Relaxed surfaces of Nb9Zn9Ir26 (C2/m)

Miller indices refer to the conventional cell with roughly a = 9.6 Å, b = 5.5 Å, c = 24.4 Å, beta = 90.0°. A slab's termination, or an adsorbate's site, needn't be the most stable one. Unless it was free, the lattice is the bulk crystal's, which may come from another functional.

A (001) slab (26 Ir, 9 Nb and 9 Zn atoms), relaxed in r2SCAN:
44
Lattice="5.5183 0 0 -2.7373 4.7916 0 0 0 37.0951" pbc="T T F"
Zn -0.071 1.586 7.349
Zn -1.479 4.061 7.349
Zn 1.368 4.066 7.349
Zn 2.689 1.642 7.422
Ir 1.314 0.844 9.564
Ir 4.065 0.844 9.565
Nb -0.058 3.236 9.649
Ir 2.7 3.232 9.564
Nb 5.443 0.044 11.681
Ir 2.688 0.046 11.82
Ir 1.322 2.436 11.817
Ir 4.074 2.435 11.82
Ir -0.052 1.635 14.045
Ir 1.336 4.026 14.045
Nb 2.706 1.632 14.088
Ir -1.426 4.03 14.056
Nb -0.064 3.24 16.246
Ir 1.329 0.818 16.302
Ir 4.087 0.83 16.319
Ir 2.729 3.232 16.302
Nb 0 0 18.548
Ir 2.759 0 18.548
Ir -1.369 2.396 18.548
Zn 1.391 2.396 18.548
Ir 0.052 1.56 20.793
Nb 2.845 1.552 20.849
Ir -1.306 3.961 20.776
Ir 1.452 3.973 20.793
Ir 4.207 0.761 23.039
Nb 0.075 3.159 23.007
Ir 1.445 0.766 23.05
Ir 2.833 3.157 23.05
Ir -1.293 2.356 25.275
Ir 1.459 2.356 25.278
Ir 0.093 4.745 25.275
Nb -2.662 4.748 25.414
Nb 2.839 1.555 27.446
Ir 0.081 1.56 27.531
Ir -1.284 3.948 27.53
Ir 1.467 3.948 27.531
Zn 1.413 0.726 29.746
Zn 4.26 0.73 29.746
Zn 0.092 3.149 29.674
Zn 2.852 3.205 29.746

A (001) slab with H added as an adsorbate (1 H, 78 Ir, 27 Nb and 27 Zn atoms), relaxed in r2SCAN with the first 72 atoms held:
133
Lattice="-8.2557 4.7916 0 -0.0437 -9.5831 0 0 0 37.0951" pbc="T T F"
Zn -0.114 -7.997 6.099
Zn -4.194 -5.517 6.099
Zn -1.523 -5.522 6.099
Zn -2.852 -3.205 6.099
Zn -6.931 -0.726 6.099
Zn -4.26 -0.73 6.099
Zn -1.413 -0.726 6.099
Zn -5.589 1.586 6.099
Zn -6.998 4.061 6.099
Zn -5.61 -3.149 6.172
Zn -0.092 -3.149 6.172
Zn -2.829 1.642 6.172
Ir -2.862 -6.351 8.314
Ir -6.985 -3.948 8.314
Ir -4.234 -3.948 8.315
Ir -1.467 -3.948 8.314
Ir -5.599 -1.56 8.314
Ir -0.081 -1.56 8.314
Ir -6.972 0.844 8.315
Ir -4.204 0.844 8.314
Ir -1.453 0.844 8.315
Nb -0.101 -6.347 8.399
Nb -2.839 -1.555 8.399
Nb -5.576 3.236 8.399
Nb -2.856 -4.748 10.431
Nb -5.593 0.044 10.431
Nb -0.075 0.044 10.431
Ir -1.488 -7.148 10.57
Ir -5.612 -4.745 10.57
Ir -0.093 -4.745 10.57
Ir -6.978 -2.356 10.567
Ir -4.225 -2.356 10.57
Ir -1.459 -2.356 10.567
Ir -2.831 0.046 10.57
Ir -6.963 2.435 10.57
Ir -4.197 2.436 10.567
Ir -0.096 -7.948 12.795
Ir -4.226 -5.557 12.795
Ir -1.469 -5.553 12.806
Nb -5.594 -3.159 12.838
Ir -2.833 -3.157 12.795
Nb -0.075 -3.159 12.838
Ir -6.964 -0.766 12.795
Ir -4.207 -0.761 12.806
Ir -1.445 -0.766 12.795
Ir -5.57 1.635 12.795
Nb -2.813 1.632 12.838
Ir -6.944 4.03 12.806
Nb -0.108 -6.343 14.996
Nb -2.845 -1.552 14.996
Nb -5.582 3.24 14.996
Ir -2.833 -6.351 15.052
Ir -6.971 -3.973 15.052
Ir -4.212 -3.961 15.069
Ir -1.452 -3.973 15.052
Ir -5.57 -1.56 15.052
Ir -0.052 -1.56 15.052
Ir -6.949 0.83 15.069
Ir -4.19 0.818 15.052
Ir -1.431 0.83 15.069
Ir -1.412 -7.187 17.298
Ir -5.54 -4.792 17.298
Nb -2.781 -4.792 17.298
Ir -0.022 -4.792 17.298
Zn -6.909 -2.396 17.298
Ir -4.15 -2.396 17.298
Zn -1.391 -2.396 17.298
Nb -5.518 0 17.298
Ir -2.759 0 17.298
Nb 0 0 17.298
Ir -6.887 2.396 17.298
Zn -4.128 2.396 17.298
Ir -4.107 -5.613 19.546
Ir -1.349 -5.623 19.528
Ir -8.244 -3.233 19.544
Ir -2.726 -3.233 19.546
Ir -6.844 -0.821 19.544
Ir -4.086 -0.831 19.527
Ir -1.326 -0.82 19.544
Ir -5.464 1.559 19.544
Ir -6.824 3.96 19.527
Nb -5.45 -3.243 19.594
Nb -8.189 1.549 19.593
Nb -2.67 1.551 19.593
Nb -5.484 -6.424 21.75
Nb -2.705 -1.635 21.75
Ir -2.727 -6.428 21.805
Ir -6.85 -4.026 21.801
Ir -4.091 -4.032 21.794
Ir -1.333 -4.026 21.805
Nb -8.225 -1.632 21.75
Ir -5.464 -1.638 21.801
Ir -6.829 0.76 21.789
Ir -4.07 0.766 21.801
Ir -1.31 0.761 21.789
Ir -8.203 3.154 21.801
Ir -1.334 -7.228 24.032
Ir -5.466 -4.84 24.032
Ir -6.834 -2.439 24.033
Ir -4.071 -2.436 24.032
Ir -1.319 -2.437 24.034
Ir -8.203 -0.048 24.032
Ir -2.685 -0.044 24.032
Ir -6.812 2.353 24.032
Ir -4.057 2.354 24.034
Nb -5.441 -0.045 24.138
Nb -8.178 4.746 24.138
Nb -2.703 -4.837 24.169
Nb -2.72 -8.027 26.195
Nb -5.455 -3.24 26.194
Nb -8.197 1.552 26.195
Ir -4.096 -5.639 26.303
Ir -1.322 -5.639 26.301
Ir -8.209 -3.243 26.27
Ir -2.697 -3.229 26.303
Ir -6.818 -0.847 26.27
Ir -4.067 -0.834 26.269
Ir -1.307 -0.834 26.27
Ir -5.442 1.548 26.27
Ir -6.811 3.945 26.269
Zn -8.12 -1.693 28.387
Zn -2.684 -1.547 28.387
Zn -5.507 3.098 28.387
Zn -1.271 -8.841 28.504
Zn -2.706 -6.426 28.467
Zn -6.885 -4.1 28.503
Zn -4.075 -4.041 28.468
Zn -1.325 -4.046 28.467
Zn -5.417 -1.571 28.503
Zn -6.772 0.697 28.504
Zn -4.129 0.739 28.503
Zn -8.208 3.219 28.503
H -2.701 -4.838 29.466

A (001) slab with H added as an adsorbate (1 H, 78 Ir, 27 Nb and 27 Zn atoms), relaxed in r2SCAN with the first 72 atoms held:
133
Lattice="-8.2557 4.7916 0 -0.0437 -9.5831 0 0 0 37.0951" pbc="T T F"
Zn -0.114 -7.997 6.099
Zn -4.194 -5.517 6.099
Zn -1.523 -5.522 6.099
Zn -2.852 -3.205 6.099
Zn -6.931 -0.726 6.099
Zn -4.26 -0.73 6.099
Zn -1.413 -0.726 6.099
Zn -5.589 1.586 6.099
Zn -6.998 4.061 6.099
Zn -5.61 -3.149 6.172
Zn -0.092 -3.149 6.172
Zn -2.829 1.642 6.172
Ir -2.862 -6.351 8.314
Ir -6.985 -3.948 8.314
Ir -4.234 -3.948 8.315
Ir -1.467 -3.948 8.314
Ir -5.599 -1.56 8.314
Ir -0.081 -1.56 8.314
Ir -6.972 0.844 8.315
Ir -4.204 0.844 8.314
Ir -1.453 0.844 8.315
Nb -0.101 -6.347 8.399
Nb -2.839 -1.555 8.399
Nb -5.576 3.236 8.399
Nb -2.856 -4.748 10.431
Nb -5.593 0.044 10.431
Nb -0.075 0.044 10.431
Ir -1.488 -7.148 10.57
Ir -5.612 -4.745 10.57
Ir -0.093 -4.745 10.57
Ir -6.978 -2.356 10.567
Ir -4.225 -2.356 10.57
Ir -1.459 -2.356 10.567
Ir -2.831 0.046 10.57
Ir -6.963 2.435 10.57
Ir -4.197 2.436 10.567
Ir -0.096 -7.948 12.795
Ir -4.226 -5.557 12.795
Ir -1.469 -5.553 12.806
Nb -5.594 -3.159 12.838
Ir -2.833 -3.157 12.795
Nb -0.075 -3.159 12.838
Ir -6.964 -0.766 12.795
Ir -4.207 -0.761 12.806
Ir -1.445 -0.766 12.795
Ir -5.57 1.635 12.795
Nb -2.813 1.632 12.838
Ir -6.944 4.03 12.806
Nb -0.108 -6.343 14.996
Nb -2.845 -1.552 14.996
Nb -5.582 3.24 14.996
Ir -2.833 -6.351 15.052
Ir -6.971 -3.973 15.052
Ir -4.212 -3.961 15.069
Ir -1.452 -3.973 15.052
Ir -5.57 -1.56 15.052
Ir -0.052 -1.56 15.052
Ir -6.949 0.83 15.069
Ir -4.19 0.818 15.052
Ir -1.431 0.83 15.069
Ir -1.412 -7.187 17.298
Ir -5.54 -4.792 17.298
Nb -2.781 -4.792 17.298
Ir -0.022 -4.792 17.298
Zn -6.909 -2.396 17.298
Ir -4.15 -2.396 17.298
Zn -1.391 -2.396 17.298
Nb -5.518 0 17.298
Ir -2.759 0 17.298
Nb 0 0 17.298
Ir -6.887 2.396 17.298
Zn -4.128 2.396 17.298
Ir -4.108 -5.612 19.543
Ir -1.349 -5.622 19.526
Ir -8.245 -3.232 19.543
Ir -2.726 -3.233 19.543
Ir -6.845 -0.819 19.544
Ir -4.086 -0.831 19.526
Ir -1.326 -0.821 19.543
Ir -5.465 1.558 19.544
Ir -6.825 3.96 19.526
Nb -5.452 -3.242 19.595
Nb -8.189 1.55 19.598
Nb -2.671 1.55 19.595
Ir -2.727 -6.429 21.8
Ir -6.851 -4.026 21.8
Ir -4.092 -4.03 21.788
Ir -1.333 -4.025 21.806
Nb -8.223 -1.631 21.754
Ir -5.465 -1.638 21.8
Nb -2.703 -1.634 21.754
Ir -6.829 0.761 21.794
Ir -4.07 0.766 21.8
Ir -1.311 0.761 21.788
Ir -8.202 3.154 21.806
Nb -5.444 3.158 21.754
Ir -1.333 -7.226 24.025
Ir -5.468 -4.841 24.025
Ir -6.839 -2.435 24.026
Ir -4.07 -2.436 24.025
Ir -1.313 -2.441 24.044
Ir -8.204 -0.04 24.042
Ir -2.685 -0.05 24.025
Ir -6.816 2.352 24.042
Ir -4.059 2.354 24.026
Nb -2.704 -4.836 24.152
Nb -5.442 -0.044 24.151
Nb -8.179 4.747 24.152
Nb -5.458 -3.238 26.179
Nb -8.195 1.554 26.242
Nb -2.677 1.554 26.179
Ir -6.841 -5.634 26.277
Ir -4.09 -5.635 26.275
Ir -1.326 -5.64 26.277
Ir -8.217 -3.237 26.275
Ir -2.701 -3.231 26.279
Ir -6.83 -0.849 26.278
Ir -4.066 -0.843 26.274
Ir -1.315 -0.843 26.279
Ir -5.432 1.56 26.278
Zn -5.466 -6.432 28.401
Zn -8.207 -1.646 28.401
Zn -2.691 -1.641 28.401
H -8.194 1.553 28.412
Zn -1.331 -8.783 28.508
Zn -2.754 -6.444 28.508
Zn -1.594 -4.2 28.464
Zn -4.114 -4.071 28.508
Zn -6.851 -3.995 28.508
Zn -5.403 -1.655 28.507
Zn -6.544 0.595 28.464
Zn -4.024 0.721 28.507
Zn -8.18 3.468 28.464
